Relaxed point defects in TaTi4O12Cu3 (P63/mcm)

Each is one defect in a periodic cell, named by the atoms that it adds and removes. Nearby atoms may have rearranged, and its site needn't be the most stable one. Unless it was free, the lattice is the bulk crystal's, which may come from another functional.

Cu in place of one O atom (Cu19O71Ta6Ti24, charge +4, atomic moments summing to 1 μB), loosely relaxed in r2SCAN:
120
Lattice="7.6275 4.4037 0 0 8.8074 0 0 0 20.2438" pbc="T T T"
O 1.697 2.997 1.074
O 4.169 4.398 1.138
O 1.695 5.801 1.073
O 4.278 7.405 1.136
O 6.761 8.805 1.145
O 4.275 10.21 1.129
O 6.802 5.829 1.157
O 1.749 8.805 1.168
O 6.804 11.781 1.155
Ti 2.475 1.606 1.954
Ti 2.475 7.193 1.955
Ti 5.069 2.959 2.135
Ti 5.065 5.842 2.133
Ti 7.623 7.346 2.197
Ti 7.622 10.27 2.194
O 1.063 1.65 3.199
O 3.554 2.493 3.247
O 3.548 6.29 3.239
O 1.065 7.161 3.196
O 0.601 4.401 3.266
O 5.586 4.4 3.277
O 6.061 7.117 3.282
O 6.066 10.493 3.276
Cu 5.261 8.805 3.838
Cu 0.961 1.657 5.027
Cu 3.457 6.073 5.044
Cu 0.964 7.162 5.024
Cu 3.464 2.725 5.05
Cu 0.728 4.407 5.102
Cu 5.673 4.4 5.109
Cu 6.156 6.911 5.12
Cu 6.161 10.681 5.115
Cu 4.971 8.812 6.419
O 0.904 1.708 6.841
O 0.906 7.107 6.84
O 3.094 8.808 6.821
O 3.486 2.728 6.864
O 0.542 4.405 6.908
O 5.641 4.41 6.917
O 3.49 6.088 6.86
O 5.966 7.199 6.903
O 5.988 10.444 6.913
Ti 2.481 1.452 7.883
Ti 2.48 7.356 7.875
Ti 0 2.946 8.022
Ti 5.014 2.957 8.012
Ti 5.003 5.845 8.024
Ti 7.625 10.274 8.016
O 1.677 2.965 8.992
O 4.155 4.402 9.018
O 1.679 5.844 8.992
O 6.751 5.842 8.982
O 4.207 7.383 8.981
O 1.597 8.81 8.958
O 6.699 8.808 8.998
O 4.206 10.233 8.98
O 6.754 11.776 8.993
Ta 7.602 4.405 10.143
Ta 2.459 4.411 10.187
Ta 5.003 8.81 10.17
O 0.781 1.44 11.238
O 3.319 2.973 11.243
O 0.826 4.404 11.237
O 5.92 4.405 11.229
O 3.322 5.837 11.24
O 0.78 7.372 11.243
O 5.864 7.374 11.245
O 3.369 8.808 11.236
O 5.866 10.243 11.242
Ti 2.483 1.478 12.319
Ti 5.028 2.946 12.294
Ti 5.031 5.868 12.298
Ti 2.482 7.337 12.323
Ti 7.558 7.333 12.32
Ti 7.558 10.288 12.322
O 4.408 4.405 13.344
O 6.62 6.053 13.347
O 4.077 7.15 13.342
O 1.858 8.809 13.347
O 4.077 10.467 13.34
O 6.616 11.563 13.347
O 1.531 2.751 13.352
O 1.532 6.057 13.353
O 6.949 8.809 13.358
Cu 4.204 4.404 15.147
Cu 6.77 5.83 15.142
Cu 4.197 7.35 15.139
Cu 1.645 8.809 15.147
Cu 4.198 10.266 15.139
Cu 6.764 11.782 15.141
Cu 1.666 2.957 15.152
Cu 1.673 5.844 15.153
Cu 6.773 8.809 15.164
O 1.602 2.751 16.974
O 4.449 4.402 16.965
O 1.604 6.049 16.976
O 6.7 6.036 16.963
O 4.141 7.168 16.959
O 1.894 8.805 16.962
O 7.002 8.806 16.979
O 4.142 10.441 16.961
O 6.699 11.573 16.961
Ti 5.1 5.89 17.941
Ti 5.1 11.724 17.941
Ti 0.006 2.93 17.984
Ti 0.008 5.878 17.986
Ti 2.537 7.353 17.978
Ti 2.538 10.26 17.977
O 0.85 1.421 19.118
O 3.392 2.956 19.088
O 0.902 4.399 19.085
O 5.986 4.4 19.104
O 3.395 5.847 19.093
O 0.847 7.381 19.113
O 5.928 7.365 19.088
O 3.448 8.803 19.084
O 5.931 10.246 19.092
Ta 2.577 4.403 20.041
Ta 5.108 8.808 20.135
Ta 7.582 4.406 20.154

Cu in place of one Ti atom (Cu19O72Ta6Ti23, charge -3), loosely relaxed in r2SCAN:
120
Lattice="7.6275 4.4037 0 0 8.8074 0 0 0 20.2438" pbc="T T T"
Ta 2.561 4.39 0.072
Ta 5.081 8.838 0.068
Ta 7.601 13.189 0.072
O 1.835 2.962 1.065
O 4.204 4.399 1.12
O 6.73 5.734 1.059
O 1.71 5.831 1.112
O 4.269 7.378 1.116
O 1.649 8.821 1.105
O 6.689 8.933 1.052
O 4.256 10.246 1.125
O 6.784 11.778 1.12
Cu 7.621 7.36 2.148
Ti 5.075 2.936 2.168
Ti 5.207 5.978 2.246
Ti 2.54 7.336 2.231
Ti 2.378 1.512 2.255
Ti 0.028 5.711 2.258
O 3.497 2.743 3.247
O 3.478 6.044 3.213
O 0.943 7.181 3.213
O 3.193 8.802 3.214
O 6.04 10.47 3.248
O 0.945 1.551 3.332
O 5.701 4.399 3.251
O 0.725 4.468 3.345
O 5.951 7.191 3.341
Cu 3.423 5.894 5.024
Cu 0.835 7.34 5.028
Cu 3.35 8.815 5.026
Cu 0.808 1.443 5.105
Cu 3.39 2.924 5.051
Cu 0.895 4.387 5.113
Cu 5.906 4.397 5.052
Cu 5.922 7.392 5.11
Cu 5.946 10.291 5.051
O 0.933 1.649 6.917
O 3.487 2.751 6.879
O 0.643 4.392 6.919
O 5.71 4.411 6.878
O 3.509 6.067 6.856
O 0.948 7.144 6.859
O 6.039 7.174 6.92
O 3.159 8.818 6.858
O 6.042 10.459 6.878
Ti 2.536 1.467 7.911
Ti 5.082 2.935 7.893
Ti 0.002 5.871 7.914
Ti 5.084 5.876 7.916
Ti 2.539 7.339 7.877
Ti 7.624 7.341 7.953
O 1.719 2.968 9.017
O 4.195 4.404 9
O 1.723 5.838 8.994
O 6.791 5.831 9.015
O 4.247 7.381 8.997
O 1.653 8.8 8.998
O 6.738 8.817 9.022
O 4.256 10.238 8.993
O 6.797 11.781 8.995
Ta 2.545 4.413 10.122
Ta 0.006 8.798 10.122
Ta 5.072 8.807 10.121
O 0.827 1.433 11.249
O 0.884 4.402 11.245
O 5.969 4.402 11.244
O 3.375 5.841 11.248
O 3.42 8.808 11.245
O 5.912 10.241 11.248
O 3.369 2.971 11.251
O 0.828 7.368 11.25
O 5.911 7.376 11.251
Ti 2.54 1.471 12.323
Ti 5.084 2.935 12.311
Ti 5.088 5.872 12.321
Ti 2.542 7.339 12.331
Ti 7.626 7.339 12.323
Ti 7.625 10.273 12.324
O 4.456 4.403 13.346
O 4.13 10.459 13.345
O 6.672 11.556 13.347
O 1.584 2.746 13.36
O 1.588 6.054 13.356
O 6.672 6.058 13.358
O 4.13 7.152 13.357
O 1.913 8.807 13.359
O 7.001 8.806 13.362
Cu 1.662 2.916 15.183
Cu 4.274 4.418 15.162
Cu 1.682 5.885 15.177
Cu 6.765 5.9 15.181
Cu 4.213 7.318 15.177
Cu 1.728 8.809 15.18
Cu 6.826 8.802 15.185
Cu 4.208 10.291 15.161
Cu 6.762 11.718 15.163
O 1.569 2.729 16.982
O 4.477 4.415 16.958
O 1.584 6.071 16.976
O 6.665 6.085 16.98
O 4.12 7.14 16.976
O 1.927 8.805 16.979
O 7.025 8.801 16.984
O 4.109 10.476 16.955
O 6.672 11.532 16.958
Ti 5.081 2.935 18.037
Ti 2.536 1.469 18.066
Ti 0.001 5.869 18.064
Ti 5.087 5.874 18.067
Ti 2.543 7.338 18.074
Ti 7.626 7.338 18.097
O 0.834 1.442 19.091
O 3.39 2.974 19.058
O 0.88 4.404 19.097
O 5.962 4.386 19.059
O 3.393 5.861 19.09
O 0.838 7.344 19.087
O 5.914 7.367 19.091
O 3.401 8.816 19.09
O 5.9 10.258 19.058

Cu in place of one Ti atom (Cu19O72Ta6Ti23, charge -1, atomic moments summing to 1.9 μB), loosely relaxed in r2SCAN:
120
Lattice="7.6275 4.4037 0 0 8.8074 0 0 0 20.2438" pbc="T T T"
Ta 2.553 4.393 0.033
Ta 5.085 8.828 0.033
Ta 7.611 13.198 0.034
O 1.755 2.978 1.113
O 4.203 4.41 1.118
O 1.712 5.837 1.116
O 6.784 5.798 1.115
O 4.257 7.377 1.115
O 1.654 8.812 1.107
O 6.714 8.848 1.107
O 4.248 10.241 1.124
O 6.795 11.774 1.118
Ti 2.455 1.505 2.209
Ti 5.081 2.939 2.176
Ti 0.006 5.778 2.213
Ti 5.16 5.927 2.206
Ti 2.541 7.338 2.185
Cu 7.622 7.338 2.18
O 3.502 2.743 3.236
O 5.698 4.402 3.24
O 3.513 6.078 3.222
O 0.959 7.131 3.223
O 3.14 8.815 3.226
O 6.041 10.475 3.237
O 0.944 1.622 3.286
O 0.657 4.41 3.286
O 6.014 7.172 3.29
Cu 3.422 2.888 5.045
Cu 5.859 4.398 5.049
Cu 3.456 5.948 5.029
Cu 0.876 7.259 5.029
Cu 3.298 8.824 5.032
Cu 5.959 10.327 5.046
Cu 0.869 1.525 5.079
Cu 0.787 4.377 5.079
Cu 5.973 7.308 5.082
O 0.952 1.667 6.897
O 3.497 2.741 6.87
O 0.618 4.399 6.896
O 5.699 4.408 6.871
O 3.509 6.077 6.856
O 0.958 7.138 6.857
O 6.047 7.153 6.9
O 3.15 8.813 6.858
O 6.045 10.472 6.87
Ti 2.543 1.468 7.921
Ti 5.082 2.937 7.909
Ti 5.081 5.872 7.921
Ti 2.54 7.34 7.901
Ti 7.626 7.34 7.948
Ti 7.624 10.278 7.918
O 1.717 2.967 9.003
O 4.194 4.405 8.993
O 1.717 5.84 8.986
O 6.791 5.836 9
O 4.249 7.378 8.99
O 1.654 8.804 8.993
O 6.741 8.816 9.007
O 4.256 10.24 8.987
O 6.796 11.781 8.989
Ta 2.542 4.411 10.123
Ta 0.002 8.802 10.123
Ta 5.076 8.807 10.123
O 0.825 1.432 11.249
O 0.885 4.403 11.245
O 5.97 4.404 11.243
O 3.371 5.838 11.247
O 3.424 8.808 11.243
O 5.911 10.24 11.248
O 3.367 2.974 11.251
O 0.826 7.374 11.25
O 5.91 7.378 11.252
Ti 2.539 1.471 12.323
Ti 5.083 2.936 12.318
Ti 5.086 5.872 12.324
Ti 2.541 7.34 12.329
Ti 7.626 7.339 12.325
Ti 7.624 10.274 12.324
O 1.582 2.743 13.367
O 4.461 4.404 13.359
O 1.584 6.061 13.361
O 6.668 6.063 13.366
O 4.126 7.148 13.363
O 1.918 8.808 13.364
O 7.005 8.807 13.368
O 4.126 10.466 13.356
O 6.668 11.552 13.358
Cu 1.665 2.91 15.188
Cu 4.274 4.412 15.176
Cu 1.679 5.894 15.18
Cu 6.763 5.902 15.188
Cu 4.214 7.313 15.182
Cu 1.73 8.81 15.183
Cu 6.823 8.804 15.19
Cu 4.213 10.297 15.174
Cu 6.76 11.719 15.175
O 1.574 2.734 16.997
O 4.472 4.408 16.984
O 1.581 6.07 16.989
O 6.666 6.076 16.997
O 4.121 7.14 16.99
O 1.928 8.806 16.991
O 7.016 8.804 16.998
O 4.118 10.474 16.982
O 6.667 11.541 16.982
Ti 5.083 2.934 18.037
Ti 2.535 1.466 18.056
Ti 0.005 5.869 18.052
Ti 5.085 5.876 18.058
Ti 2.544 7.339 18.063
Ti 7.626 7.339 18.079
O 0.832 1.437 19.109
O 3.377 2.974 19.095
O 0.882 4.406 19.114
O 5.968 4.398 19.101
O 3.379 5.848 19.105
O 0.831 7.362 19.101
O 5.912 7.371 19.108
O 3.415 8.809 19.106
O 5.905 10.247 19.096

Cu in place of one Ti atom (Cu19O72Ta6Ti23, charge -2, atomic moments summing to 1 μB), loosely relaxed in r2SCAN:
120
Lattice="7.6275 4.4037 0 0 8.8074 0 0 0 20.2438" pbc="T T T"
Ta 2.543 4.384 0.057
Ta 5.073 8.847 0.056
Ta 7.616 13.185 0.054
O 6.676 8.981 1.04
O 1.745 2.975 1.13
O 4.194 4.396 1.113
O 1.713 5.827 1.118
O 6.786 5.79 1.099
O 4.273 7.371 1.103
O 1.656 8.809 1.111
O 4.238 10.253 1.121
O 6.787 11.8 1.123
Cu 0.028 2.914 2.164
Ti 5.07 2.928 2.167
Ti 0.017 5.745 2.237
Ti 5.186 5.938 2.205
Ti 2.553 7.333 2.216
Ti 2.42 1.486 2.272
O 5.699 4.4 3.234
O 3.519 6.055 3.218
O 0.966 7.148 3.222
O 3.233 8.777 3.211
O 6.04 10.477 3.245
O 3.503 2.746 3.255
O 0.673 4.416 3.297
O 6.054 7.169 3.259
O 1.018 1.473 3.376
Cu 5.891 4.395 5.04
Cu 3.432 5.893 5.024
Cu 0.856 7.314 5.03
Cu 3.348 8.811 5.028
Cu 5.947 10.321 5.049
Cu 0.824 1.419 5.144
Cu 3.404 2.913 5.063
Cu 0.817 4.344 5.09
Cu 6.032 7.324 5.058
O 0.937 1.644 6.942
O 3.488 2.747 6.886
O 0.627 4.394 6.906
O 5.706 4.406 6.867
O 3.506 6.069 6.852
O 0.953 7.144 6.859
O 6.053 7.153 6.886
O 3.154 8.819 6.859
O 6.041 10.467 6.875
Ti 2.542 1.468 7.931
Ti 5.083 2.941 7.905
Ti 5.084 5.877 7.903
Ti 2.541 7.342 7.885
Ti 7.625 10.278 7.91
Ti 7.623 7.342 7.956
O 1.717 2.972 9.013
O 4.197 4.409 8.993
O 1.719 5.843 8.986
O 6.783 5.837 9.008
O 4.253 7.381 8.983
O 1.658 8.797 9.002
O 6.74 8.817 9.01
O 4.258 10.243 8.994
O 6.797 11.783 8.991
Ta 2.546 4.419 10.113
Ta 0.001 8.802 10.114
Ta 5.074 8.806 10.116
O 0.824 1.434 11.245
O 3.369 2.978 11.248
O 0.887 4.406 11.243
O 5.971 4.406 11.245
O 3.374 5.843 11.247
O 3.425 8.808 11.241
O 5.911 10.241 11.245
O 0.825 7.376 11.251
O 5.909 7.38 11.252
Ti 2.54 1.474 12.318
Ti 5.084 2.938 12.314
Ti 5.087 5.874 12.329
Ti 2.542 7.342 12.332
Ti 7.627 7.342 12.323
Ti 7.624 10.276 12.321
O 4.128 10.463 13.344
O 1.584 2.748 13.358
O 4.459 4.405 13.356
O 1.585 6.061 13.358
O 6.671 6.065 13.365
O 4.127 7.153 13.365
O 1.914 8.812 13.357
O 7.003 8.809 13.362
O 6.669 11.556 13.351
Cu 1.658 2.917 15.18
Cu 4.27 4.423 15.174
Cu 1.673 5.898 15.179
Cu 6.759 5.906 15.189
Cu 4.21 7.316 15.188
Cu 1.723 8.813 15.176
Cu 6.824 8.805 15.184
Cu 4.205 10.305 15.161
Cu 6.758 11.73 15.168
O 1.559 2.737 16.983
O 4.466 4.422 16.977
O 1.571 6.078 16.981
O 6.654 6.086 16.993
O 4.113 7.144 16.992
O 1.917 8.807 16.98
O 7.014 8.809 16.989
O 4.101 10.491 16.961
O 6.662 11.55 16.97
Ti 5.075 2.941 18.038
Ti 2.526 1.468 18.056
Ti 5.082 5.879 18.077
Ti 2.539 7.342 18.07
Ti 7.621 7.34 18.09
Ti 7.618 10.276 18.054
O 0.828 1.447 19.101
O 3.367 2.975 19.083
O 0.872 4.409 19.109
O 5.96 4.402 19.091
O 3.37 5.851 19.103
O 0.826 7.359 19.098
O 5.908 7.378 19.101
O 3.389 8.822 19.092
O 5.885 10.264 19.056

Cu in place of one Ta atom (Cu19O72Ta5Ti24, charge -4), relaxed in r2SCAN:
120
Lattice="7.6275 4.4037 0 0 8.8074 0 0 0 20.2438" pbc="T T T"
Ta 2.531 4.409 0.027
Cu 7.627 4.406 -0.001
O 1.72 2.983 1.149
O 4.186 4.405 1.144
O 4.255 7.383 1.115
O 6.732 8.81 1.115
O 4.257 10.235 1.116
O 1.721 5.824 1.152
O 6.722 5.97 1.166
O 1.794 8.808 1.167
O 6.724 11.651 1.166
Ti 2.538 10.234 2.148
Ti 5.119 11.732 2.147
Ti 5.122 5.883 2.152
Ti 7.595 7.308 2.161
Ti 2.536 7.385 2.153
Ti 7.591 10.309 2.161
O 0.953 1.653 3.24
O 5.714 4.405 3.237
O 0.951 7.158 3.241
O 3.52 2.706 3.256
O 0.584 4.406 3.254
O 3.518 6.103 3.255
O 6.034 7.161 3.29
O 3.179 8.808 3.289
O 6.034 10.458 3.29
Cu 0.884 1.517 5.038
Cu 3.43 2.869 5.041
Cu 0.753 4.403 5.04
Cu 5.867 4.4 5.034
Cu 3.434 5.944 5.041
Cu 0.881 7.289 5.039
Cu 5.908 7.39 5.078
Cu 3.43 8.803 5.079
Cu 5.915 10.229 5.079
O 0.957 1.659 6.87
O 3.498 2.749 6.876
O 0.625 4.404 6.875
O 5.708 4.404 6.866
O 3.499 6.063 6.876
O 0.956 7.151 6.871
O 6.034 7.163 6.896
O 3.181 8.808 6.897
O 6.035 10.455 6.898
Ti 2.542 1.472 7.909
Ti 0.001 2.935 7.908
Ti 5.082 2.939 7.908
Ti 0.003 5.873 7.909
Ti 5.084 5.869 7.907
Ti 2.54 7.337 7.91
O 1.714 2.973 8.995
O 4.198 4.405 8.999
O 1.717 5.833 8.995
O 6.802 5.832 8.993
O 4.255 7.373 9
O 1.654 8.809 8.999
O 6.743 8.809 9.004
O 4.257 10.242 9
O 6.8 11.782 8.994
Ta 0 0 10.121
Ta 2.543 4.404 10.125
Ta 5.085 8.808 10.117
O 0.827 1.429 11.249
O 3.371 2.97 11.244
O 0.885 4.402 11.24
O 5.974 4.403 11.245
O 3.372 5.838 11.243
O 5.911 7.379 11.249
O 3.43 8.806 11.244
O 5.913 10.238 11.248
O 0.825 7.38 11.251
Ti 5.088 5.874 12.334
Ti 2.543 7.342 12.337
Ti 7.625 7.338 12.335
Ti 2.546 10.272 12.336
Ti 7.627 10.277 12.336
Ti 5.086 11.74 12.335
O 1.592 2.756 13.346
O 4.447 4.403 13.347
O 1.594 6.048 13.348
O 6.671 6.06 13.373
O 4.128 7.149 13.368
O 1.92 8.807 13.377
O 7.003 8.807 13.369
O 4.13 10.463 13.368
O 6.67 11.552 13.374
Cu 1.713 2.982 15.165
Cu 4.197 4.409 15.165
Cu 1.719 5.821 15.166
Cu 6.746 5.923 15.205
Cu 4.194 7.267 15.203
Cu 1.76 8.811 15.209
Cu 6.874 8.809 15.204
Cu 4.196 10.343 15.202
Cu 6.744 11.693 15.206
O 1.593 2.755 16.953
O 4.448 4.404 16.954
O 1.593 6.051 16.954
O 6.675 6.054 17.002
O 4.109 7.109 16.988
O 1.913 8.807 17.006
O 7.043 8.807 16.99
O 4.107 10.506 16.987
O 6.674 11.559 17.003
Ti 2.507 1.481 18.097
Ti 0.036 2.904 18.081
Ti 5.089 2.977 18.095
Ti 5.09 5.826 18.091
Ti 0.033 5.905 18.083
Ti 2.505 7.329 18.091
O 0.902 1.562 19.077
O 3.37 2.977 19.128
O 0.895 4.402 19.129
O 5.832 4.404 19.076
O 3.371 5.83 19.129
O 0.905 7.243 19.078
O 5.906 7.388 19.091
O 3.441 8.807 19.099
O 5.907 10.229 19.095
Ta 5.096 8.803 20.217

Cu in place of one Ta atom (Cu19O72Ta5Ti24, charge -2, atomic moments summing to 2 μB), relaxed in r2SCAN:
120
Lattice="7.6275 4.4037 0 0 8.8074 0 0 0 20.2438" pbc="T T T"
Cu 0 0.001 0
Ta 2.531 4.409 0.009
O 1.707 2.986 1.139
O 4.184 4.411 1.139
O 1.709 5.831 1.137
O 4.243 7.385 1.11
O 1.709 8.812 1.128
O 6.729 8.818 1.117
O 4.247 10.24 1.105
O 6.744 11.699 1.142
O 6.725 5.958 1.157
Ti 2.517 7.372 2.136
Ti 2.517 10.255 2.127
Ti 5.107 11.748 2.136
Ti 5.109 5.882 2.153
Ti 7.595 7.318 2.167
Ti 7.596 10.312 2.159
O 0.949 1.665 3.236
O 3.506 2.708 3.228
O 0.58 4.418 3.244
O 5.692 4.41 3.235
O 3.497 6.113 3.237
O 0.946 7.16 3.234
O 3.149 8.816 3.237
O 6.025 7.164 3.277
O 6.029 10.475 3.259
Cu 0.894 1.54 5.035
Cu 3.431 2.863 5.02
Cu 0.757 4.409 5.036
Cu 5.83 4.404 5.034
Cu 3.428 5.949 5.028
Cu 0.889 7.273 5.035
Cu 3.349 8.81 5.034
Cu 5.933 7.344 5.07
Cu 5.94 10.288 5.054
O 0.958 1.666 6.863
O 3.503 2.741 6.856
O 0.618 4.404 6.867
O 5.7 4.406 6.862
O 3.503 6.068 6.862
O 0.959 7.144 6.864
O 6.038 7.157 6.89
O 3.164 8.807 6.863
O 6.042 10.465 6.878
Ti 2.543 1.469 7.9
Ti 0.003 2.937 7.912
Ti 5.082 2.937 7.903
Ti 0.001 5.872 7.909
Ti 5.081 5.869 7.909
Ti 2.542 7.339 7.903
O 1.718 2.972 8.99
O 4.196 4.403 8.995
O 1.718 5.835 8.987
O 6.8 5.834 8.988
O 4.253 7.376 8.992
O 1.654 8.809 8.99
O 6.742 8.81 9
O 4.256 10.24 8.986
O 6.799 11.782 8.988
Ta 0 0 10.123
Ta 2.543 4.403 10.124
Ta 5.083 8.808 10.121
O 0.884 4.401 11.245
O 3.431 8.808 11.25
O 0.829 1.43 11.256
O 3.371 2.972 11.259
O 5.973 4.402 11.254
O 3.374 5.836 11.252
O 0.827 7.377 11.256
O 5.909 7.376 11.257
O 5.909 10.24 11.254
Ti 5.085 5.872 12.341
Ti 2.546 7.342 12.335
Ti 7.626 7.339 12.335
Ti 2.545 10.274 12.34
Ti 7.624 10.275 12.332
Ti 5.085 11.742 12.344
O 1.585 2.746 13.366
O 4.464 4.404 13.381
O 1.589 6.055 13.354
O 6.668 6.067 13.38
O 4.123 7.143 13.382
O 1.928 8.805 13.382
O 7.01 8.808 13.376
O 4.124 10.471 13.388
O 6.669 11.545 13.38
Cu 1.688 2.924 15.189
Cu 4.277 4.402 15.21
Cu 1.694 5.867 15.173
Cu 6.738 5.938 15.209
Cu 4.2 7.262 15.215
Cu 1.797 8.808 15.21
Cu 6.871 8.803 15.208
Cu 4.196 10.349 15.223
Cu 6.734 11.672 15.208
O 1.599 2.737 16.985
O 4.478 4.396 17.006
O 1.602 6.048 16.965
O 6.681 6.052 17.01
O 4.13 7.098 17.007
O 1.935 8.802 17.008
O 7.047 8.795 16.999
O 4.122 10.504 17.015
O 6.678 11.547 17.008
Ti 2.519 1.465 18.109
Ti 0.03 2.902 18.083
Ti 5.11 2.955 18.115
Ti 5.111 5.838 18.108
Ti 0.034 5.895 18.077
Ti 2.52 7.331 18.089
O 0.883 1.513 19.101
O 3.38 2.972 19.138
O 0.897 4.395 19.127
O 5.919 4.399 19.115
O 3.385 5.827 19.133
O 0.903 7.253 19.086
O 5.918 7.381 19.106
O 3.443 8.801 19.104
O 5.921 10.226 19.104
Ta 5.097 8.803 20.234

Cu in place of one Ta atom (Cu19O72Ta5Ti24, charge -3, atomic moments summing to 1 μB), relaxed in r2SCAN:
120
Lattice="7.6275 4.4037 0 0 8.8074 0 0 0 20.2438" pbc="T T T"
Cu 0 0.001 0
Ta 2.529 4.411 0.015
O 1.698 2.997 1.145
O 4.177 4.42 1.147
O 1.702 5.835 1.137
O 4.228 7.396 1.115
O 1.694 8.821 1.128
O 6.723 8.83 1.124
O 4.241 10.241 1.101
O 6.731 11.7 1.149
O 6.685 6.023 1.18
Ti 2.505 1.452 2.124
Ti 2.503 7.384 2.137
Ti 5.103 11.75 2.135
Ti 5.101 5.901 2.17
Ti 7.574 7.331 2.187
Ti 7.582 10.323 2.165
O 0.939 1.673 3.24
O 3.495 2.716 3.225
O 5.686 4.417 3.239
O 3.477 6.13 3.247
O 0.932 7.175 3.236
O 3.137 8.827 3.24
O 0.573 4.438 3.259
O 6.008 7.186 3.308
O 6.015 10.48 3.268
Cu 0.882 1.53 5.039
Cu 3.425 2.868 5.019
Cu 0.757 4.416 5.049
Cu 5.849 4.405 5.036
Cu 3.414 5.947 5.037
Cu 0.877 7.289 5.039
Cu 3.363 8.816 5.037
Cu 5.904 7.385 5.097
Cu 5.917 10.265 5.062
O 0.953 1.664 6.869
O 3.501 2.745 6.857
O 0.623 4.403 6.88
O 5.705 4.408 6.866
O 3.501 6.063 6.871
O 0.956 7.147 6.869
O 6.033 7.167 6.908
O 3.166 8.807 6.868
O 6.04 10.46 6.885
Ti 2.543 1.47 7.895
Ti 0.003 2.937 7.916
Ti 5.081 2.938 7.899
Ti 0.001 5.873 7.91
Ti 5.081 5.869 7.911
Ti 2.541 7.34 7.902
O 1.72 2.97 8.993
O 4.198 4.402 8.997
O 1.719 5.835 8.991
O 6.8 5.834 8.994
O 4.251 7.377 8.997
O 1.653 8.81 8.991
O 6.743 8.812 9.006
O 4.255 10.24 8.987
O 6.798 11.783 8.99
Ta 0 0 10.122
Ta 2.545 4.403 10.124
Ta 5.082 8.809 10.119
O 0.885 4.399 11.238
O 3.376 5.834 11.247
O 3.43 8.81 11.247
O 0.83 1.428 11.253
O 3.372 2.972 11.257
O 5.974 4.401 11.253
O 0.827 7.378 11.25
O 5.908 7.377 11.253
O 5.907 10.241 11.251
Ti 5.086 5.872 12.342
Ti 2.546 7.342 12.333
Ti 7.626 7.338 12.333
Ti 2.546 10.274 12.345
Ti 7.624 10.275 12.328
Ti 5.085 11.741 12.348
O 1.594 6.044 13.336
O 1.587 2.752 13.359
O 4.461 4.404 13.376
O 6.671 6.064 13.374
O 4.126 7.148 13.372
O 1.922 8.803 13.378
O 7.004 8.808 13.363
O 4.126 10.467 13.387
O 6.674 11.547 13.375
Cu 1.723 5.827 15.147
Cu 1.709 2.945 15.182
Cu 4.264 4.396 15.206
Cu 6.751 5.923 15.204
Cu 4.213 7.264 15.206
Cu 1.779 8.807 15.208
Cu 6.871 8.796 15.195
Cu 4.202 10.344 15.225
Cu 6.745 11.681 15.204
O 1.62 6.026 16.936
O 1.612 2.732 16.976
O 4.49 4.385 17.003
O 6.695 6.038 17.008
O 4.15 7.082 16.997
O 1.942 8.795 17.005
O 7.054 8.774 16.985
O 4.132 10.497 17.018
O 6.689 11.539 17.004
Ti 2.523 1.462 18.11
Ti 0.044 2.89 18.078
Ti 5.124 5.826 18.108
Ti 0.055 5.882 18.057
Ti 2.527 7.311 18.073
Ti 5.122 11.759 18.119
O 0.896 1.513 19.094
O 3.386 2.971 19.142
O 0.904 4.382 19.119
O 5.933 4.391 19.115
O 3.399 5.816 19.128
O 0.943 7.189 19.063
O 5.925 7.377 19.106
O 3.45 8.792 19.097
O 5.93 10.215 19.098
Ta 5.098 8.801 20.229
